Relaxed structures: P42/mnm TaO2(100) on F-43m ZnS(111)A

7 cells of TaO2(100) on 8 of ZnS(111)A, with [012] along [10-1]; the film is strained by +0.6% and +0.5% in the plane and −0.7% along its normal. The learned potential PET-MAD placed the film on the substrate, for up to three pairs of terminations. DFT then relaxed up to 6 Å on each side of the interface, with the rest of the substrate held and the rest of the film rigid, and the same atoms of each slab alone.

The interface (70 O, 64 S, 35 Ta and 64 Zn atoms), relaxed in r2SCAN+rVV10:
233
Lattice="7.595 0 0 0 13.1549 0 0 0 50.4" pbc="T T F"
S 1.9 1.062 6.861
S 3.834 4.409 6.862
S 7.563 4.409 6.863
S 5.697 7.64 6.861
S 0.036 10.987 6.862
S 3.766 10.986 6.863
Zn 5.698 5.488 7.736
Zn 1.901 12.065 7.736
Zn 0.385 2.419 7.795
Zn 3.415 2.419 7.793
Zn 1.9 5.043 7.793
Zn 4.182 8.997 7.795
Zn 7.212 8.996 7.793
Zn 5.697 11.621 7.793
S 3.81 2.186 10.057
S 7.578 2.185 10.059
S 1.898 5.5 10.058
S 5.697 5.483 10.081
S 0.013 8.763 10.057
S 3.781 8.762 10.059
S 1.899 12.06 10.081
S 5.695 12.078 10.058
Zn 1.896 3.291 10.849
Zn 5.694 3.311 10.837
Zn 3.815 6.568 10.838
Zn 7.577 6.57 10.837
Zn 1.896 9.888 10.837
Zn 5.694 9.868 10.849
Zn 0.018 13.145 10.838
Zn 3.779 13.148 10.837
S 0 0 13.166
S 3.798 0 13.166
S 1.899 3.289 13.166
S 5.696 3.289 13.166
S 0 6.577 13.166
S 3.798 6.577 13.166
S 1.899 9.866 13.166
S 5.696 9.866 13.166
Zn 1.899 1.096 13.941
Zn 5.696 1.096 13.941
Zn 0 4.385 13.941
Zn 3.798 4.385 13.941
Zn 1.899 7.674 13.941
Zn 5.696 7.674 13.941
Zn 0 10.962 13.941
Zn 3.798 10.962 13.941
S 1.899 1.096 16.267
S 5.696 1.096 16.267
S 0 4.385 16.267
S 3.798 4.385 16.267
S 1.899 7.674 16.267
S 5.696 7.674 16.267
S 0 10.962 16.267
S 3.798 10.962 16.267
Zn 0 2.192 17.042
Zn 3.798 2.192 17.042
Zn 1.899 5.481 17.042
Zn 5.696 5.481 17.042
Zn 0 8.77 17.042
Zn 3.798 8.77 17.042
Zn 1.899 12.059 17.042
Zn 5.696 12.059 17.042
S 0 2.192 19.367
S 3.798 2.192 19.367
S 1.899 5.481 19.367
S 5.696 5.481 19.367
S 0 8.77 19.367
S 3.798 8.77 19.367
S 1.899 12.059 19.367
S 5.696 12.059 19.367
Zn 0 0 20.143
Zn 3.798 0 20.143
Zn 1.899 3.289 20.143
Zn 5.696 3.289 20.143
Zn 0 6.577 20.143
Zn 3.798 6.577 20.143
Zn 1.899 9.866 20.143
Zn 5.696 9.866 20.143
S 0 0 22.468
S 3.798 0 22.468
S 1.899 3.289 22.468
S 5.696 3.289 22.468
S 0 6.577 22.468
S 3.798 6.577 22.468
S 1.899 9.866 22.468
S 5.696 9.866 22.468
Zn 1.899 1.096 23.243
Zn 5.696 1.096 23.243
Zn 0 4.385 23.243
Zn 3.798 4.385 23.243
Zn 1.899 7.674 23.243
Zn 5.696 7.674 23.243
Zn 0 10.962 23.243
Zn 3.798 10.962 23.243
S 1.918 1.1 25.539
S 0.036 4.391 25.546
S 5.676 1.08 25.558
S 3.875 4.413 25.583
S 1.871 7.709 25.567
S 5.676 7.663 25.593
S 3.781 10.929 25.599
S 7.53 10.951 25.568
Zn 7.592 2.181 26.24
Zn 3.801 2.216 26.332
Zn 1.941 5.504 26.267
Zn 1.852 12.048 26.255
Zn 5.79 5.496 26.436
Zn 3.778 8.73 26.424
Zn 7.558 8.764 26.4
Zn 5.656 12.063 26.397
S 0.005 2.175 28.531
S 1.755 12.058 28.549
S 1.987 5.521 28.562
S 3.774 2.229 28.658
S 7.484 8.802 28.728
S 6.001 5.477 28.791
S 3.712 8.621 28.783
S 5.585 12.119 28.763
Zn 3.585 0.041 29.347
Zn 1.837 3.351 29.298
Zn 7.53 0.054 29.441
Zn 5.739 3.232 29.362
Zn 3.969 6.307 29.423
Zn 1.828 9.891 29.392
Zn 5.501 9.899 29.417
Zn 0.319 6.701 29.706
O 4.011 5.403 31.225
O 3.001 13.007 31.235
O 5.769 2.886 31.331
O 0.028 0.609 31.352
O 4.745 10.404 31.358
O 1.288 6.776 31.48
S 1.66 3.485 31.555
S 1.647 10.31 31.629
O 6.74 8.414 31.66
Ta 7.273 2.231 32.51
Ta 3.66 11.667 32.531
Ta 4.737 4.071 32.61
Ta 2.636 5.708 32.634
Ta 1.539 0.231 32.656
Ta 5.851 9.627 32.765
Ta 0.808 8.203 32.86
O 5.52 11.561 33.443
O 6.598 3.999 33.501
O 2.499 7.482 33.601
O 3.379 0.185 33.651
O 4.454 5.758 33.663
O 6.166 1.196 33.789
O 1.226 1.811 33.884
O 3.865 2.941 33.931
O 4.861 8.546 33.913
O 7.392 9.694 33.887
O 0.624 12.292 33.938
O 7.307 6.955 33.972
O 1.741 4.768 34.131
O 3.038 10.681 34.067
Ta 4.442 1.21 34.991
Ta 7.47 5.126 35.001
Ta 5.481 6.825 35.025
Ta 3.088 8.832 35.021
Ta 1.176 10.562 35.038
Ta 6.421 12.604 35.004
Ta 2.164 3.026 35.13
O 0.394 3.319 36.032
O 2.657 1.366 36.15
O 5.78 5.142 36.117
O 3.639 7.02 36.081
O 6.836 10.888 36.102
O 4.726 12.63 36.096
O 1.41 8.879 36.166
O 7.464 0.502 36.346
O 5.277 2.366 36.399
O 6.31 7.987 36.439
O 3.077 4.138 36.481
O 0.9 6.062 36.455
O 4.146 9.805 36.46
O 1.98 11.718 36.462
Ta 1.607 0.314 37.486
Ta 7.032 2.193 37.486
Ta 4.862 4.073 37.486
Ta 2.692 5.952 37.486
Ta 0.522 7.831 37.486
Ta 5.947 9.71 37.486
Ta 3.777 11.59 37.486
O 3.399 0.185 38.55
O 1.229 2.064 38.55
O 6.654 3.944 38.55
O 4.484 5.823 38.55
O 2.314 7.702 38.55
O 0.144 9.582 38.55
O 5.569 11.461 38.55
O 6.141 1.159 38.954
O 3.971 3.038 38.954
O 1.801 4.918 38.954
O 7.226 6.797 38.954
O 5.056 8.676 38.954
O 2.886 10.556 38.954
O 0.716 12.435 38.954
Ta 4.306 1.238 39.936
Ta 2.136 3.117 39.936
Ta 7.561 4.996 39.936
Ta 5.391 6.875 39.936
Ta 3.221 8.755 39.936
Ta 1.051 10.634 39.936
Ta 6.476 12.513 39.936
O 2.482 1.323 40.999
O 0.312 3.202 40.999
O 5.737 5.081 40.999
O 3.567 6.961 40.999
O 1.397 8.84 40.999
O 6.822 10.719 40.999
O 4.652 12.598 40.999
O 7.281 0.276 41.579
O 5.111 2.155 41.579
O 2.941 4.034 41.579
O 0.771 5.914 41.579
O 6.196 7.793 41.579
O 4.026 9.672 41.579
O 1.856 11.551 41.579
Ta 1.588 0.281 42.315
Ta 7.013 2.16 42.315
Ta 4.843 4.04 42.315
Ta 2.673 5.919 42.315
Ta 0.503 7.798 42.315
Ta 5.928 9.677 42.315
Ta 3.758 11.557 42.315
O 0.763 1.522 43.556
O 6.189 3.401 43.556
O 4.019 5.28 43.556
O 1.849 7.16 43.556
O 7.274 9.039 43.556
O 5.104 10.918 43.556
O 2.933 12.798 43.556

The strained slab of P42/mnm TaO2(100) alone (70 O and 35 Ta atoms), relaxed in r2SCAN+rVV10:
105
Lattice="7.595 0 0 0 13.1549 0 0 0 25.6" pbc="T T F"
O 3.745 5.006 6.612
O 4.567 10.406 6.719
O 2.529 12.248 6.684
O 0.061 0.697 7.019
O 5.535 2.616 6.998
O 1.195 6.46 7.002
O 6.568 8.29 7.023
Ta 1.732 0.232 7.947
Ta 4.812 4.186 7.998
Ta 2.836 5.957 8.037
Ta 5.843 9.851 7.978
Ta 6.929 2.053 8.1
Ta 0.409 7.736 8.109
Ta 3.718 11.548 8.171
O 1.303 2.158 8.686
O 0.205 9.684 8.748
O 3.539 0.34 8.841
O 6.749 3.988 8.784
O 4.727 5.995 8.825
O 2.336 7.835 8.802
O 5.663 11.685 8.81
O 3.966 3.062 9.314
O 1.808 4.957 9.309
O 5.041 8.762 9.325
O 0.765 12.448 9.307
O 2.794 10.474 9.376
O 6.077 1.15 9.502
O 7.205 6.731 9.475
Ta 2.121 3.147 10.359
Ta 0.053 4.888 10.438
Ta 3.285 8.676 10.433
Ta 0.939 10.697 10.422
Ta 4.176 1.34 10.48
Ta 5.302 6.997 10.465
Ta 6.585 12.454 10.454
O 2.407 1.315 11.38
O 0.285 3.148 11.385
O 5.79 5.106 11.362
O 3.523 6.932 11.444
O 1.385 8.848 11.363
O 6.766 10.668 11.415
O 4.649 12.675 11.372
O 5.199 2.288 11.843
O 3.036 4.16 11.837
O 0.852 6.02 11.849
O 4.068 9.817 11.848
O 1.953 11.661 11.826
O 7.349 0.413 11.865
O 6.325 7.905 11.853
Ta 1.574 0.294 12.879
Ta 6.999 2.173 12.879
Ta 4.829 4.052 12.879
Ta 2.659 5.932 12.879
Ta 0.489 7.811 12.879
Ta 5.914 9.69 12.879
Ta 3.744 11.57 12.879
O 3.365 0.165 13.942
O 1.195 2.044 13.942
O 6.62 3.924 13.942
O 4.45 5.803 13.942
O 2.28 7.682 13.942
O 0.11 9.562 13.942
O 5.535 11.441 13.942
O 6.107 1.139 14.346
O 3.937 3.018 14.346
O 1.767 4.898 14.346
O 7.192 6.777 14.346
O 5.022 8.656 14.346
O 2.852 10.535 14.346
O 0.682 12.415 14.346
Ta 4.272 1.217 15.329
Ta 2.102 3.097 15.329
Ta 7.527 4.976 15.329
Ta 5.357 6.855 15.329
Ta 3.187 8.735 15.329
Ta 1.017 10.614 15.329
Ta 6.442 12.493 15.329
O 2.448 1.303 16.392
O 0.278 3.182 16.392
O 5.703 5.061 16.392
O 3.533 6.941 16.392
O 1.363 8.82 16.392
O 6.788 10.699 16.392
O 4.618 12.578 16.392
O 7.247 0.256 16.971
O 5.077 2.135 16.971
O 2.907 4.014 16.971
O 0.737 5.893 16.971
O 6.162 7.773 16.971
O 3.992 9.652 16.971
O 1.822 11.531 16.971
Ta 1.554 0.261 17.707
Ta 6.979 2.14 17.707
Ta 4.809 4.02 17.707
Ta 2.639 5.899 17.707
Ta 0.469 7.778 17.707
Ta 5.894 9.657 17.707
Ta 3.724 11.537 17.707
O 0.73 1.502 18.948
O 6.155 3.381 18.948
O 3.985 5.26 18.948
O 1.815 7.14 18.948
O 7.24 9.019 18.948
O 5.07 10.898 18.948
O 2.9 12.777 18.948

The interface (70 O, 64 S, 35 Ta and 64 Zn atoms), relaxed in r2SCAN+rVV10:
233
Lattice="7.595 0 0 0 13.1549 0 0 0 50.4" pbc="T T F"
Zn 7.593 6.574 6.505
Zn 3.796 13.151 6.505
S 3.798 4.388 7.239
S 0.001 10.965 7.239
S 1.969 1.057 7.323
S 5.622 1.058 7.316
S 0.003 4.468 7.336
S 1.825 7.635 7.316
S 5.766 7.635 7.323
S 3.8 11.045 7.336
Zn 7.593 2.191 7.907
Zn 3.795 8.769 7.907
Zn 3.796 2.352 8.219
Zn 2.04 5.409 8.221
Zn 5.559 5.405 8.224
Zn 7.594 8.93 8.219
Zn 1.762 11.983 8.224
Zn 5.838 11.986 8.221
S 0 2.194 10.314
S 3.797 8.771 10.314
S 3.797 2.2 10.517
S 1.905 5.481 10.519
S 5.691 5.479 10.523
S 0 8.778 10.517
S 1.894 12.057 10.523
S 5.703 12.059 10.519
Zn 0.001 0.033 11.233
Zn 3.798 0.003 11.239
Zn 1.873 3.276 11.231
Zn 5.722 3.274 11.232
Zn 0 6.58 11.239
Zn 3.798 6.611 11.233
Zn 1.924 9.851 11.232
Zn 5.671 9.853 11.231
S 0 0 13.558
S 3.798 0 13.558
S 1.899 3.289 13.558
S 5.696 3.289 13.558
S 0 6.577 13.558
S 3.798 6.577 13.558
S 1.899 9.866 13.558
S 5.696 9.866 13.558
Zn 1.899 1.096 14.333
Zn 5.696 1.096 14.333
Zn 0 4.385 14.333
Zn 3.798 4.385 14.333
Zn 1.899 7.674 14.333
Zn 5.696 7.674 14.333
Zn 0 10.962 14.333
Zn 3.798 10.962 14.333
S 1.899 1.096 16.659
S 5.696 1.096 16.659
S 0 4.385 16.659
S 3.798 4.385 16.659
S 1.899 7.674 16.659
S 5.696 7.674 16.659
S 0 10.962 16.659
S 3.798 10.962 16.659
Zn 0 2.192 17.434
Zn 3.798 2.192 17.434
Zn 1.899 5.481 17.434
Zn 5.696 5.481 17.434
Zn 0 8.77 17.434
Zn 3.798 8.77 17.434
Zn 1.899 12.059 17.434
Zn 5.696 12.059 17.434
S 0 2.192 19.76
S 3.798 2.192 19.76
S 1.899 5.481 19.76
S 5.696 5.481 19.76
S 0 8.77 19.76
S 3.798 8.77 19.76
S 1.899 12.059 19.76
S 5.696 12.059 19.76
Zn 0 0 20.535
Zn 3.798 0 20.535
Zn 1.899 3.289 20.535
Zn 5.696 3.289 20.535
Zn 0 6.577 20.535
Zn 3.798 6.577 20.535
Zn 1.899 9.866 20.535
Zn 5.696 9.866 20.535
S 0 0 22.86
S 3.798 0 22.86
S 1.899 3.289 22.86
S 5.696 3.289 22.86
S 0 6.577 22.86
S 3.798 6.577 22.86
S 1.899 9.866 22.86
S 5.696 9.866 22.86
Zn 1.899 1.096 23.635
Zn 5.696 1.096 23.635
Zn 0 4.385 23.635
Zn 3.798 4.385 23.635
Zn 1.899 7.674 23.635
Zn 5.696 7.674 23.635
Zn 0 10.962 23.635
Zn 3.798 10.962 23.635
S 1.906 1.092 25.939
S 1.93 7.663 25.936
S 0.018 10.981 25.95
S 5.67 1.085 25.96
S 3.784 4.368 25.971
S 7.563 4.387 25.964
S 5.702 7.654 25.965
S 3.823 10.962 25.988
Zn 0.033 8.775 26.629
Zn 0 2.167 26.701
Zn 1.889 5.473 26.749
Zn 3.774 2.179 26.753
Zn 5.649 5.471 26.795
Zn 3.806 8.753 26.782
Zn 1.911 12.073 26.779
Zn 5.737 12.07 26.803
S 7.583 1.969 28.984
S 1.988 5.553 29.047
S 0.059 8.77 28.973
S 3.761 2.183 29.149
Zn 7.571 6.459 29.119
S 3.829 8.596 29.106
S 1.785 12.181 29.084
Zn 5.804 3.258 29.199
S 5.56 5.485 29.189
Zn 5.64 9.877 29.181
S 5.878 12.096 29.16
Zn 1.698 3.36 29.445
Zn 2.071 9.979 29.379
Zn 3.837 13.012 29.381
O 2.337 10.268 31.528
O 1.272 3.084 31.552
O 3.185 4.886 31.666
O 4.153 12.673 31.842
O 6.297 1.502 31.921
O 5.219 7.082 31.97
O 7.502 8.816 31.953
Ta 0.437 1.868 32.79
Ta 4.545 5.455 32.788
Ta 5.616 0.065 32.899
Ta 3.511 11.075 32.876
Ta 6.706 7.526 33.025
Ta 1.545 9.266 33.001
Ta 2.408 3.682 33.087
O 7.573 13.114 33.536
O 4.4 3.613 33.65
O 6.498 5.564 33.601
O 5.443 11.286 33.635
O 2.263 1.713 33.655
O 1.04 7.382 33.697
O 3.483 9.274 33.696
O 7.092 2.789 34.19
O 3.749 6.475 34.199
O 0.524 10.298 34.222
O 2.665 12.169 34.185
O 4.787 0.944 34.336
O 1.504 4.768 34.295
O 5.929 8.535 34.393
Ta 0.821 12.137 35.219
Ta 2.883 0.766 35.329
Ta 5.282 2.798 35.295
Ta 7.228 4.556 35.288
Ta 1.997 6.575 35.314
Ta 4.005 8.253 35.332
Ta 6.34 10.394 35.313
O 3.334 2.588 36.223
O 0.083 6.412 36.228
O 4.494 10.153 36.229
O 1.121 0.805 36.252
O 5.449 4.578 36.269
O 2.234 8.323 36.325
O 6.585 12.128 36.255
O 6.053 1.697 36.727
O 0.637 3.606 36.709
O 2.76 5.443 36.733
O 5.029 7.357 36.723
O 7.15 9.259 36.724
O 1.735 11.104 36.701
O 3.903 12.958 36.692
Ta 0.273 1.813 37.743
Ta 2.443 3.692 37.743
Ta 4.613 5.572 37.743
Ta 6.783 7.451 37.743
Ta 1.358 9.33 37.743
Ta 3.528 11.209 37.743
Ta 5.698 13.089 37.743
O 7.49 0.063 38.807
O 2.065 1.942 38.807
O 4.235 3.821 38.807
O 6.405 5.7 38.807
O 0.98 7.58 38.807
O 3.15 9.459 38.807
O 5.32 11.338 38.807
O 4.807 0.968 39.211
O 6.977 2.847 39.211
O 1.552 4.726 39.211
O 3.722 6.606 39.211
O 5.892 8.485 39.211
O 0.467 10.364 39.211
O 2.637 12.243 39.211
Ta 2.972 0.889 40.193
Ta 5.142 2.769 40.193
Ta 7.312 4.648 40.193
Ta 1.887 6.527 40.193
Ta 4.057 8.407 40.193
Ta 6.227 10.286 40.193
Ta 0.802 12.165 40.193
O 1.148 0.804 41.256
O 3.318 2.684 41.256
O 5.488 4.563 41.256
O 0.063 6.442 41.256
O 2.233 8.321 41.256
O 4.403 10.201 41.256
O 6.573 12.08 41.256
O 5.947 1.851 41.836
O 0.522 3.731 41.836
O 2.692 5.61 41.836
O 4.862 7.489 41.836
O 7.032 9.368 41.836
O 1.607 11.248 41.836
O 3.777 13.127 41.836
Ta 0.254 1.846 42.572
Ta 2.424 3.725 42.572
Ta 4.594 5.604 42.572
Ta 6.764 7.484 42.572
Ta 1.339 9.363 42.572
Ta 3.509 11.242 42.572
Ta 5.679 13.122 42.572
O 7.025 0.605 43.813
O 1.6 2.484 43.813
O 3.77 4.364 43.813
O 5.94 6.243 43.813
O 0.515 8.122 43.813
O 2.685 10.002 43.813
O 4.855 11.881 43.813
